Relaxed structures from a DFT study of these cases:
- methoxo(methyl)bis(methylcyclopentadienyl)hafnium adsorbed on a full inhibitor layer of 3-hexyne (bound by hexyne → C6H9* + ½ H2; 3.4 per nm²) on bare W(110)
- the reaction Hf(MeCp)2Me(OMe) → C14H19HfO* + H* (by C-H scission; Hf(MeCp)2Me(OMe) = methoxo(methyl)bis(methylcyclopentadienyl)hafnium) at a full inhibitor layer of 3-hexyne (bound by hexyne → C6H9* + ½ H2; 3.4 per nm²) on bare W(110)
- the reaction Hf(MeCp)2Me(OMe) → Hf(MeCp)2(OMe)* + Me* (Hf(MeCp)2Me(OMe) = methoxo(methyl)bis(methylcyclopentadienyl)hafnium) at a full inhibitor layer of 3-hexyne (bound by hexyne → C6H9* + ½ H2; 3.4 per nm²) on bare W(110)
- methoxo(methyl)bis(methylcyclopentadienyl)hafnium adsorbed on a full inhibitor layer of 3-hexyne (bound by hexyne → C6H9* + ½ H2; 3.4 per nm²), less one molecule per cell, on bare W(110)
- the reaction Hf(MeCp)2Me(OMe) → C14H19HfO* + H* (by C-H scission; Hf(MeCp)2Me(OMe) = methoxo(methyl)bis(methylcyclopentadienyl)hafnium) at a full inhibitor layer of 3-hexyne (bound by hexyne → C6H9* + ½ H2; 3.4 per nm²), less one molecule per cell, on bare W(110)
- the reaction Hf(MeCp)2Me(OMe) → Hf(MeCp)2(OMe)* + Me* (Hf(MeCp)2Me(OMe) = methoxo(methyl)bis(methylcyclopentadienyl)hafnium) at a full inhibitor layer of 3-hexyne (bound by hexyne → C6H9* + ½ H2; 3.4 per nm²), less one molecule per cell, on bare W(110)

They can include metastable forms and reference structures, such as a clean host or a free molecule. Learned potentials proposed many of the starting structures, and made any amorphous part.

A slab (C38H56HfOW84), relaxed in r2SCAN+rVV10 with the first 42 atoms held:
180
Lattice="12.9382 0 0 -5.9863 11.47 0 0 0 30" pbc="T T F"
W 3.862 0.273 6
W 11.586 0.819 6
W 6.373 1.365 6
W 1.159 1.912 6
W 8.883 2.458 6
W 3.669 3.004 6
W -1.545 3.55 6
W 6.179 4.096 6
W 0.965 4.643 6
W 8.69 5.189 6
W 3.476 5.735 6
W -1.738 6.281 6
W 5.986 6.827 6
W 0.772 7.374 6
W 8.497 7.92 6
W 3.283 8.466 6
W -1.931 9.012 6
W 5.793 9.558 6
W 0.579 10.104 6
W -4.635 10.651 6
W 3.09 11.197 6
W 0 0 8.235
W 7.724 0.546 8.235
W 2.51 1.092 8.235
W 10.235 1.639 8.235
W 5.021 2.185 8.235
W -0.193 2.731 8.235
W 7.531 3.277 8.235
W 2.317 3.823 8.235
W 10.042 4.37 8.235
W 4.828 4.916 8.235
W -0.386 5.462 8.235
W 7.338 6.008 8.235
W 2.124 6.554 8.235
W -3.09 7.101 8.235
W 4.635 7.647 8.235
W -0.579 8.193 8.235
W 7.145 8.739 8.235
W 1.931 9.285 8.235
W -3.283 9.832 8.235
W 4.441 10.378 8.235
W -0.772 10.924 8.235
W 6.369 1.379 10.442
W -1.745 6.282 10.448
W 8.506 7.904 10.446
W 3.865 0.29 10.476
W 11.565 0.798 10.489
W 1.16 1.911 10.486
W 8.888 2.438 10.457
W 3.671 3.025 10.453
W -1.539 3.555 10.478
W 6.173 4.09 10.489
W 0.974 4.654 10.491
W 8.685 5.173 10.475
W 3.473 5.739 10.471
W 5.99 6.823 10.497
W 0.763 7.378 10.489
W 3.306 8.469 10.509
W -1.931 9.013 10.468
W 5.807 9.56 10.476
W 0.57 10.119 10.459
W -4.628 10.633 10.457
W 3.077 11.185 10.476
W 7.713 0.526 12.622
W 2.52 1.081 12.631
W 10.027 4.378 12.611
W -3.086 7.082 12.597
W -0.59 8.199 12.623
W 7.146 8.739 12.644
W -3.285 9.839 12.599
W -0.772 10.901 12.62
W 0.048 0.041 12.716
W 10.203 1.672 12.662
W 5.006 2.145 12.701
W -0.209 2.739 12.671
W 7.545 3.275 12.658
W 2.324 3.814 12.673
W 4.839 4.919 12.684
W -0.427 5.476 12.675
W 7.36 5.988 12.681
W 4.666 7.658 12.707
W 1.869 9.267 12.742
W 2.175 6.573 12.758
W 4.445 10.377 12.776
C 9.386 0.402 14.238
C 5.81 3.479 14.172
C 0.593 3.992 14.209
C 6.615 4.656 14.244
C 1.213 5.271 14.153
C 6.23 10.159 14.164
C 2.668 10.648 14.176
C 5.529 8.925 14.279
C 5.231 2.38 14.933
C 1.996 9.621 14.946
C 6.859 11.214 14.932
C 1.811 6.271 15.002
H 3.262 3.164 15.344
H -3.285 6.851 15.297
H 1.114 7.045 15.32
H 12.145 0.429 15.401
H 5.965 1.701 15.36
H 10.464 1.848 15.412
H -0.19 2.361 15.367
H 7.502 6.233 15.401
H 2.642 8.857 15.37
H -4.281 10.119 15.394
H 0.206 10.753 15.363
C 0.233 3.357 15.544
C 7.221 5.179 15.545
C 9.722 1.052 15.574
H 8.039 2.397 15.639
H 4.757 7.395 15.567
C 5.412 8.267 15.647
H 8.177 4.66 15.681
H 3.637 5.332 15.665
C 4.019 2.537 15.82
H -1.66 4.368 15.79
H -2.786 8.459 15.823
C 0.797 9.94 15.803
C -4.875 10.947 15.796
H 1.762 0.354 15.856
H 6.406 7.865 15.877
H 0.133 9.077 15.912
H 3.571 1.557 16.004
H -1.709 7.078 16.031
H 1.157 3.184 16.108
C 2.783 5.87 16.08
C -2.75 7.403 16.088
H 10.202 0.304 16.214
C 8.518 1.655 16.282
C -0.743 4.187 16.361
H 7.779 0.891 16.526
H -0.314 5.159 16.62
H 3.152 6.745 16.62
H -2.038 10.375 16.587
H 5.417 5.523 16.714
H 3.985 9.574 16.663
H 4.261 2.982 16.795
C 6.387 5.036 16.808
H 2.314 5.214 16.827
C 4.978 9.15 16.813
H 1.085 10.248 16.817
H -5.165 10.691 16.825
H 6.216 3.982 17.034
H 5.678 9.973 16.961
H 8.822 2.15 17.208
H -1.003 3.664 17.285
C -3.353 7.143 17.426
H 6.917 5.488 17.65
H 4.961 8.557 17.731
C -1.893 10.584 17.655
H -1.122 11.361 17.735
H -4.531 8.983 17.838
H -2.534 5.148 17.944
H -2.83 10.995 18.052
C 9.804 5.996 18.228
H 0.778 7.144 18.225
C 8.728 8.003 18.159
O -1.501 9.441 18.349
H 1.051 9.776 19.025
H -0.592 5.066 19.236
C 0.33 7.093 19.209
C 9.091 6.149 19.444
C 8.423 7.39 19.397
Hf -2.032 7.916 19.423
C -0.4 6 19.738
C 1.079 9.427 20.057
H 7.808 7.808 20.177
C 0.379 8.117 20.188
H 9.064 5.441 20.258
H 2.127 9.341 20.36
H -3.697 9.821 20.652
H 0.613 10.191 20.681
C -0.83 6.353 21.034
C -2.88 9.212 21.057
C -0.353 7.658 21.307
H -2.113 9.902 21.421
H -1.424 5.742 21.697
H -3.276 8.678 21.927
H -0.518 8.213 22.217

A slab (C38H56HfOW84), relaxed in r2SCAN+rVV10 with the first 42 atoms held:
180
Lattice="12.9382 0 0 -5.9863 11.47 0 0 0 30" pbc="T T F"
W 3.862 0.273 6
W 11.586 0.819 6
W 6.373 1.365 6
W 1.159 1.912 6
W 8.883 2.458 6
W 3.669 3.004 6
W -1.545 3.55 6
W 6.179 4.096 6
W 0.965 4.643 6
W 8.69 5.189 6
W 3.476 5.735 6
W -1.738 6.281 6
W 5.986 6.827 6
W 0.772 7.374 6
W 8.497 7.92 6
W 3.283 8.466 6
W -1.931 9.012 6
W 5.793 9.558 6
W 0.579 10.104 6
W -4.635 10.651 6
W 3.09 11.197 6
W 0 0 8.235
W 7.724 0.546 8.235
W 2.51 1.092 8.235
W 10.235 1.639 8.235
W 5.021 2.185 8.235
W -0.193 2.731 8.235
W 7.531 3.277 8.235
W 2.317 3.823 8.235
W 10.042 4.37 8.235
W 4.828 4.916 8.235
W -0.386 5.462 8.235
W 7.338 6.008 8.235
W 2.124 6.554 8.235
W -3.09 7.101 8.235
W 4.635 7.647 8.235
W -0.579 8.193 8.235
W 7.145 8.739 8.235
W 1.931 9.285 8.235
W -3.283 9.832 8.235
W 4.441 10.378 8.235
W -0.772 10.924 8.235
W 6.369 1.379 10.443
W -1.744 6.283 10.447
W 8.507 7.904 10.444
W 3.865 0.29 10.478
W 11.566 0.799 10.488
W 1.161 1.912 10.487
W 8.888 2.438 10.458
W 3.67 3.024 10.455
W -1.538 3.556 10.478
W 6.172 4.09 10.49
W 0.974 4.655 10.492
W 8.685 5.172 10.475
W 3.472 5.738 10.471
W 5.989 6.822 10.498
W 0.762 7.379 10.49
W 3.304 8.469 10.509
W -1.932 9.014 10.469
W 5.807 9.56 10.473
W 0.57 10.119 10.46
W -4.629 10.634 10.459
W 3.077 11.185 10.476
W 7.716 0.527 12.621
W 2.52 1.083 12.635
W 10.026 4.381 12.613
W -3.085 7.083 12.592
W -0.592 8.2 12.628
W 7.146 8.734 12.64
W -3.285 9.836 12.605
W -0.771 10.902 12.619
W 0.051 0.041 12.714
W 10.209 1.674 12.66
W 5.007 2.144 12.705
W -0.207 2.739 12.671
W 7.545 3.275 12.659
W 2.318 3.815 12.677
W 4.839 4.92 12.685
W -0.432 5.48 12.675
W 7.363 5.987 12.681
W 4.662 7.657 12.706
W 1.87 9.266 12.745
W 2.174 6.571 12.761
W 4.451 10.375 12.773
C 9.393 0.399 14.223
C 5.803 3.484 14.175
C 0.571 3.999 14.213
C 6.618 4.655 14.245
C 1.21 5.269 14.153
C 6.236 10.155 14.157
C 2.674 10.648 14.174
C 5.531 8.923 14.271
C 5.235 2.377 14.937
C 6.9 11.18 14.932
C 1.811 6.266 15.004
C 2.004 9.626 14.951
H -4.185 10.118 15.245
H 1.121 7.046 15.322
H 0.208 10.757 15.337
H 12.214 0.402 15.434
H 5.981 1.71 15.365
H 10.483 1.869 15.354
H -0.196 2.376 15.399
H 3.245 3.116 15.352
H 7.535 6.216 15.405
H 2.648 8.866 15.387
C 9.749 1.068 15.541
C 7.232 5.168 15.548
H 8.061 2.402 15.612
C 0.171 3.398 15.555
H 4.726 7.424 15.575
C 5.404 8.28 15.646
H -1.801 4.277 15.689
H 8.177 4.629 15.682
H 3.611 5.283 15.667
H -3.447 7.775 15.732
C 4.023 2.514 15.827
C 0.802 9.957 15.8
C -4.825 10.845 15.761
H -1.712 7.756 15.946
H 6.388 7.857 15.873
H 0.146 9.087 15.909
H 1.765 0.265 15.954
H 3.599 1.524 16.023
C 2.78 5.856 16.081
H 10.25 0.336 16.182
H 1.072 3.294 16.17
C 8.549 1.667 16.256
C -0.881 4.224 16.282
H -0.53 5.245 16.434
H 7.817 0.898 16.506
C -2.656 7.667 16.488
H 3.181 6.729 16.601
H 4.021 9.647 16.638
H 5.425 5.531 16.71
H -5.085 10.412 16.736
H -1.675 10.435 16.728
H 4.257 2.974 16.798
C 6.388 5.03 16.806
H 2.293 5.236 16.846
C 4.996 9.188 16.801
H 1.073 10.281 16.814
H -2.727 6.654 16.889
H 6.202 3.978 17.028
H 5.726 9.983 16.95
H 8.855 2.165 17.18
H -1.113 3.793 17.259
H -0.001 7.086 17.461
C -2.814 8.71 17.542
C -2.322 10.036 17.497
H 6.914 5.469 17.658
H 4.942 8.606 17.724
H 2.158 8.583 17.937
H 5.741 0.613 18.131
C -0.083 7.124 18.538
C -2.847 10.753 18.6
C -3.619 8.606 18.707
H 3.347 0.314 18.844
H 7.34 0.501 18.893
H -1.993 6.042 18.962
H 8.802 7.715 19.034
C 2.17 8.324 18.996
C 6.268 0.336 19.056
H 3.006 7.638 19.16
C -1.122 6.562 19.33
C -3.652 9.869 19.347
C 0.886 7.688 19.406
O 0.044 10.482 19.411
Hf -1.276 9.062 19.553
H 2.36 9.235 19.565
H 5.94 1.019 19.849
H -4.173 10.102 20.261
C -0.828 6.836 20.678
C 0.406 7.538 20.721
H -1.437 6.578 21.531
H 0.89 7.91 21.612
C -1.901 9.518 21.671
H -2.214 10.565 21.747
H -2.731 8.91 22.048
H -1.063 9.376 22.36

A slab (C24H36W84), relaxed in r2SCAN+rVV10 with the first 42 atoms held:
144
Lattice="12.9382 0 0 -5.9863 11.47 0 0 0 25" pbc="T T F"
W 3.862 0.273 6
W 11.586 0.819 6
W 6.373 1.365 6
W 1.159 1.912 6
W 8.883 2.458 6
W 3.669 3.004 6
W -1.545 3.55 6
W 6.179 4.096 6
W 0.965 4.643 6
W 8.69 5.189 6
W 3.476 5.735 6
W -1.738 6.281 6
W 5.986 6.827 6
W 0.772 7.374 6
W 8.497 7.92 6
W 3.283 8.466 6
W -1.931 9.012 6
W 5.793 9.558 6
W 0.579 10.104 6
W -4.635 10.651 6
W 3.09 11.197 6
W 0 0 8.235
W 7.724 0.546 8.235
W 2.51 1.092 8.235
W 10.235 1.639 8.235
W 5.021 2.185 8.235
W -0.193 2.731 8.235
W 7.531 3.277 8.235
W 2.317 3.823 8.235
W 10.042 4.37 8.235
W 4.828 4.916 8.235
W -0.386 5.462 8.235
W 7.338 6.008 8.235
W 2.124 6.554 8.235
W -3.09 7.101 8.235
W 4.635 7.647 8.235
W -0.579 8.193 8.235
W 7.145 8.739 8.235
W 1.931 9.285 8.235
W -3.283 9.832 8.235
W 4.441 10.378 8.235
W -0.772 10.924 8.235
W 6.369 1.379 10.441
W -1.744 6.282 10.446
W 8.507 7.904 10.443
W 3.864 0.289 10.477
W 11.566 0.799 10.493
W 1.159 1.911 10.49
W 8.889 2.437 10.459
W 3.67 3.024 10.454
W -1.539 3.554 10.479
W 6.173 4.09 10.488
W 0.975 4.653 10.492
W 8.686 5.172 10.474
W 3.472 5.738 10.469
W 5.99 6.823 10.496
W 0.761 7.378 10.489
W 3.305 8.47 10.508
W -1.933 9.013 10.469
W 5.806 9.562 10.475
W 0.569 10.119 10.459
W -4.63 10.635 10.461
W 3.078 11.186 10.477
W 7.714 0.529 12.622
W 2.521 1.08 12.635
W 10.027 4.379 12.612
W -3.083 7.082 12.592
W -0.596 8.198 12.63
W 7.145 8.732 12.64
W -3.284 9.833 12.605
W -0.772 10.904 12.616
W 0.057 0.037 12.728
W 10.209 1.671 12.666
W 5.007 2.145 12.7
W -0.208 2.738 12.677
W 7.546 3.274 12.657
W 2.319 3.816 12.675
W 4.84 4.922 12.68
W -0.431 5.479 12.675
W 7.365 5.989 12.679
W 4.66 7.658 12.702
W 1.864 9.268 12.74
W 2.173 6.572 12.756
W 4.45 10.377 12.777
C 1.223 5.264 14.147
C 9.385 0.391 14.229
C 5.802 3.489 14.167
C 0.568 4.003 14.218
C 6.62 4.659 14.239
C 6.239 10.15 14.166
C 2.662 10.643 14.177
C 5.527 8.922 14.269
C 5.221 2.393 14.931
C 1.983 9.619 14.945
C 1.815 6.27 14.996
C 6.929 11.152 14.952
H 3.236 3.159 15.314
H 1.112 7.034 15.322
H -4.196 10.02 15.272
H 5.955 1.721 15.369
H 10.467 1.869 15.356
H -0.237 2.419 15.432
H 7.55 6.208 15.406
H 2.622 8.851 15.371
H 0.197 10.76 15.371
H 12.262 0.389 15.461
C 9.746 1.058 15.547
C 7.236 5.163 15.544
H 4.706 7.406 15.536
H 8.034 2.359 15.649
C 0.172 3.427 15.573
C 5.38 8.263 15.632
H -1.751 4.403 15.737
H 8.175 4.614 15.677
H 3.641 5.327 15.651
C 4 2.551 15.805
C 0.78 9.936 15.802
C -4.807 10.773 15.784
H 6.36 7.838 15.872
H 0.111 9.074 15.882
H 1.813 0.173 15.977
H 3.562 1.568 16.001
C 2.789 5.866 16.07
H 10.267 0.328 16.175
H 1.083 3.291 16.167
C 8.55 1.637 16.286
C -0.83 4.296 16.319
H -0.431 5.298 16.488
H 7.838 0.857 16.558
H 3.16 6.739 16.611
H 3.967 9.607 16.61
H 5.428 5.53 16.702
H 4.226 3.015 16.774
C 6.388 5.026 16.8
H 2.319 5.21 16.815
C 4.941 9.154 16.789
H 1.067 10.224 16.823
H -5.096 10.352 16.757
H 6.197 3.974 17.016
H 5.66 9.955 16.959
H 8.869 2.148 17.197
H -1.08 3.855 17.287
H 6.914 5.458 17.654
H 4.875 8.561 17.705

A slab (C24H36W84), relaxed in r2SCAN+rVV10 with the first 42 atoms held:
144
Lattice="12.9382 0 0 -5.9863 11.47 0 0 0 25" pbc="T T F"
W 3.862 0.273 6
W 11.586 0.819 6
W 6.373 1.365 6
W 1.159 1.912 6
W 8.883 2.458 6
W 3.669 3.004 6
W -1.545 3.55 6
W 6.179 4.096 6
W 0.965 4.643 6
W 8.69 5.189 6
W 3.476 5.735 6
W -1.738 6.281 6
W 5.986 6.827 6
W 0.772 7.374 6
W 8.497 7.92 6
W 3.283 8.466 6
W -1.931 9.012 6
W 5.793 9.558 6
W 0.579 10.104 6
W -4.635 10.651 6
W 3.09 11.197 6
W 0 0 8.235
W 7.724 0.546 8.235
W 2.51 1.092 8.235
W 10.235 1.639 8.235
W 5.021 2.185 8.235
W -0.193 2.731 8.235
W 7.531 3.277 8.235
W 2.317 3.823 8.235
W 10.042 4.37 8.235
W 4.828 4.916 8.235
W -0.386 5.462 8.235
W 7.338 6.008 8.235
W 2.124 6.554 8.235
W -3.09 7.101 8.235
W 4.635 7.647 8.235
W -0.579 8.193 8.235
W 7.145 8.739 8.235
W 1.931 9.285 8.235
W -3.283 9.832 8.235
W 4.441 10.378 8.235
W -0.772 10.924 8.235
W 6.372 1.38 10.44
W 3.669 3.023 10.449
W -1.743 6.282 10.449
W 8.506 7.901 10.445
W 3.864 0.287 10.474
W 11.566 0.8 10.49
W 1.16 1.912 10.488
W 8.889 2.441 10.461
W -1.537 3.556 10.48
W 6.174 4.091 10.49
W 0.974 4.655 10.491
W 8.685 5.172 10.478
W 3.47 5.74 10.464
W 5.989 6.823 10.498
W 0.761 7.379 10.49
W 3.304 8.471 10.508
W -1.933 9.012 10.47
W 5.807 9.561 10.473
W 0.569 10.119 10.46
W -4.63 10.634 10.461
W 3.078 11.188 10.477
W 7.717 0.534 12.62
W 2.52 1.081 12.633
W 10.028 4.383 12.617
W -3.086 7.082 12.593
W -0.593 8.199 12.631
W 7.145 8.727 12.64
W -3.284 9.833 12.604
W -0.772 10.902 12.615
W 0.057 0.039 12.718
W 10.213 1.675 12.663
W 4.999 2.137 12.684
W -0.205 2.742 12.675
W 7.543 3.285 12.673
W 2.32 3.814 12.673
W 4.835 4.922 12.67
W -0.427 5.478 12.681
W 7.363 5.984 12.699
W 4.66 7.661 12.701
W 1.867 9.271 12.742
W 2.176 6.574 12.756
W 4.452 10.38 12.777
C 5.792 3.482 14.121
C 1.239 5.264 14.15
C 9.388 0.398 14.224
C 0.586 4.002 14.217
C 6.246 10.154 14.16
C 2.666 10.648 14.176
C 6.577 4.676 14.285
C 5.529 8.929 14.268
C 5.24 2.385 14.908
C 1.985 9.631 14.95
C 6.94 11.156 14.941
C 1.852 6.259 14.998
H 5.998 1.728 15.327
H 10.512 1.854 15.335
H 1.158 7.024 15.341
H -4.198 9.999 15.258
H -0.232 2.417 15.419
H 3.265 3.131 15.369
H 2.623 8.863 15.379
H 0.201 10.779 15.366
H 12.278 0.392 15.456
C 9.764 1.069 15.535
H 8.289 6.667 15.473
H 8.121 2.454 15.614
C 0.201 3.415 15.569
H 3.715 5.35 15.641
H 4.711 7.428 15.557
C 5.391 8.28 15.637
C 6.847 5.049 15.745
H 9.01 5.089 15.745
C 4.072 2.569 15.845
H -1.694 4.431 15.759
C 0.787 9.963 15.808
C -4.784 10.78 15.76
H 1.859 0.171 15.913
H 6.373 7.855 15.868
H 0.12 9.102 15.908
C 8.175 5.731 16.033
H 3.674 1.594 16.139
H 1.117 3.251 16.148
H 6.022 5.684 16.082
C 2.841 5.852 16.062
H 10.259 0.332 16.174
C 8.588 1.704 16.258
H 6.778 4.131 16.339
C -0.775 4.294 16.338
H 7.834 0.96 16.518
H -0.352 5.284 16.522
H 3.179 6.723 16.627
H 3.993 9.64 16.616
H 4.355 3.105 16.762
H 2.388 5.164 16.789
C 4.966 9.183 16.791
H 1.081 10.272 16.82
H -5.059 10.392 16.751
H 5.692 9.98 16.95
H 8.265 5.959 17.099
H 8.919 2.199 17.174
H -1.034 3.843 17.299
H 4.903 8.598 17.712

A slab (C38H56HfOW84), relaxed in r2SCAN+rVV10 with the first 42 atoms held:
180
Lattice="12.9382 0 0 -5.9863 11.47 0 0 0 30" pbc="T T F"
W 3.862 0.273 6
W 11.586 0.819 6
W 6.373 1.365 6
W 1.159 1.912 6
W 8.883 2.458 6
W 3.669 3.004 6
W -1.545 3.55 6
W 6.179 4.096 6
W 0.965 4.643 6
W 8.69 5.189 6
W 3.476 5.735 6
W -1.738 6.281 6
W 5.986 6.827 6
W 0.772 7.374 6
W 8.497 7.92 6
W 3.283 8.466 6
W -1.931 9.012 6
W 5.793 9.558 6
W 0.579 10.104 6
W -4.635 10.651 6
W 3.09 11.197 6
W 0 0 8.235
W 7.724 0.546 8.235
W 2.51 1.092 8.235
W 10.235 1.639 8.235
W 5.021 2.185 8.235
W -0.193 2.731 8.235
W 7.531 3.277 8.235
W 2.317 3.823 8.235
W 10.042 4.37 8.235
W 4.828 4.916 8.235
W -0.386 5.462 8.235
W 7.338 6.008 8.235
W 2.124 6.554 8.235
W -3.09 7.101 8.235
W 4.635 7.647 8.235
W -0.579 8.193 8.235
W 7.145 8.739 8.235
W 1.931 9.285 8.235
W -3.283 9.832 8.235
W 4.441 10.378 8.235
W -0.772 10.924 8.235
W 6.37 1.382 10.445
W 8.898 2.438 10.439
W -1.751 6.295 10.431
W 8.503 7.908 10.443
W 3.872 0.282 10.47
W 11.565 0.794 10.481
W 1.163 1.923 10.504
W 3.659 3.014 10.495
W -1.541 3.56 10.466
W 6.164 4.093 10.486
W 0.976 4.663 10.487
W 8.686 5.176 10.466
W 3.466 5.719 10.499
W 5.987 6.82 10.498
W 0.767 7.38 10.485
W 3.306 8.46 10.513
W -1.931 9.018 10.466
W 5.806 9.56 10.472
W 0.574 10.114 10.456
W -4.623 10.648 10.467
W 3.076 11.181 10.475
W 7.734 0.52 12.61
W -0.254 2.757 12.63
W 7.587 3.286 12.624
W 10.029 4.386 12.597
W -0.43 5.504 12.629
W -3.092 7.089 12.579
W -0.601 8.209 12.624
W 7.141 8.738 12.64
W -3.282 9.846 12.603
W -0.773 10.901 12.607
W 0.052 0.037 12.722
W 2.521 1.071 12.707
W 10.205 1.67 12.655
W 5.064 2.141 12.694
W 4.865 4.894 12.718
W 7.353 5.999 12.674
W 4.667 7.645 12.705
W 1.863 9.259 12.744
W 2.32 3.751 12.806
W 2.183 6.546 12.772
W 4.454 10.372 12.773
C 9.393 0.393 14.226
C 6.015 3.385 14.178
C 0.379 4.11 14.201
C 6.673 4.65 14.239
C 1.178 5.293 14.152
C 6.216 10.166 14.159
C 2.68 10.638 14.169
C 5.526 8.922 14.27
C 2.449 2.231 14.626
H 3.188 1.433 14.827
C 2.02 9.609 14.948
H 6.453 1.495 15.01
C 5.646 2.218 14.959
C 1.79 6.262 15.023
C 6.952 11.134 14.952
H 1.522 2.007 15.14
H 2.932 3.11 15.066
H -4.24 9.89 15.205
H 10.56 1.807 15.339
H 7.672 6.24 15.275
H -2.171 4.374 15.417
H 1.129 7.061 15.354
H 2.67 8.841 15.359
H 0.232 10.734 15.423
H 12.331 0.395 15.485
C 9.821 1.018 15.546
H -0.419 2.609 15.548
C 7.318 5.22 15.502
C -0.126 3.666 15.572
H 4.703 7.421 15.551
C 5.386 8.271 15.638
H 8.238 4.652 15.681
H 3.564 5.21 15.663
H 8.215 2.435 15.826
C -4.818 10.635 15.768
H 6.365 7.837 15.868
C 0.859 9.943 15.852
H 0.217 9.073 16.018
H 10.346 0.254 16.127
C -1.299 4.502 16.069
H -1.052 5.567 16.072
C 2.748 5.8 16.093
H -4.139 11.443 16.052
C 4.968 2.271 16.306
H 0.694 3.741 16.293
C 8.703 1.629 16.377
H 4.326 3.141 16.446
H 4.365 1.371 16.507
H 7.943 0.888 16.634
H 5.478 5.64 16.592
H 3.186 6.648 16.626
H 3.98 9.599 16.65
H -5.147 10.139 16.694
C 6.476 5.243 16.773
C 4.964 9.158 16.806
H 1.212 10.29 16.836
H 2.247 5.182 16.853
H 5.675 9.971 16.959
H 5.731 2.302 17.093
H -1.58 4.202 17.083
H -2.505 9.932 17.058
H 6.37 4.239 17.181
H 9.108 2.043 17.304
H 2.204 2.506 17.305
H 6.958 5.866 17.531
H 4.927 8.563 17.723
C -2.4 9.944 18.134
H 0.568 0.564 18.157
C 2.03 2.237 18.336
H -0.195 10.135 18.417
H 4.156 4.049 18.577
C 1.145 1.22 18.791
H -4.492 9.709 18.87
C -1.174 10.01 18.855
C -3.44 9.8 19.088
H 7.06 0.717 19.197
H 6.897 2.483 19.184
Hf 3.491 0.574 19.392
C 2.595 2.88 19.475
C 3.528 4.046 19.468
H 2.968 4.985 19.48
O 5.185 1.457 19.646
C 6.571 1.568 19.691
C 1.2 1.191 20.197
C -1.446 9.934 20.236
H 4.182 4.028 20.34
C -2.858 9.837 20.386
C 2.105 2.203 20.622
H 6.919 1.612 20.729
H 0.666 0.509 20.842
H 0.495 10.407 21.013
H -3.385 9.73 21.323
C -0.441 9.955 21.34
H 2.352 2.445 21.646
H -0.22 8.938 21.672
H -0.806 10.512 22.206
